Relaxed surfaces of Al8Pt4LiNa (P-3m1)

Miller indices refer to the conventional cell with roughly a = 4.2 Å, c = 31.3 Å. A slab's termination, or an adsorbate's site, needn't be the most stable one. Unless it was free, the lattice is the bulk crystal's, which may come from another functional.

A (0001) slab (16 Al, 2 Li, 2 Na and 8 Pt atoms), relaxed in r2SCAN:
28
Lattice="4.2447 0 0 -2.1223 3.676 0 0 0 43.0362" pbc="T T F"
Na 2.122 1.225 7.326
Al 0 0 9.137
Pt 0 2.451 9.556
Al 2.122 1.225 10.506
Al 0 2.451 12.057
Pt 2.122 1.225 13.07
Al 0 0 13.694
Li 0 2.451 14.694
Al 2.122 1.225 15.725
Pt 0 0 16.379
Al 0 2.451 17.33
Al 0 0 18.979
Pt 0 2.451 19.824
Al 2.122 1.225 20.66
Al 0 2.451 22.377
Pt 2.122 1.225 23.212
Al 0 0 24.057
Al 2.122 1.225 25.706
Pt 0 0 26.657
Al 0 2.451 27.311
Li 2.122 1.225 28.342
Al 0 0 29.343
Pt 0 2.451 29.966
Al 2.122 1.225 30.979
Al 0 2.451 32.53
Pt 2.122 1.225 33.481
Al 0 0 33.899
Na 0 2.451 35.71
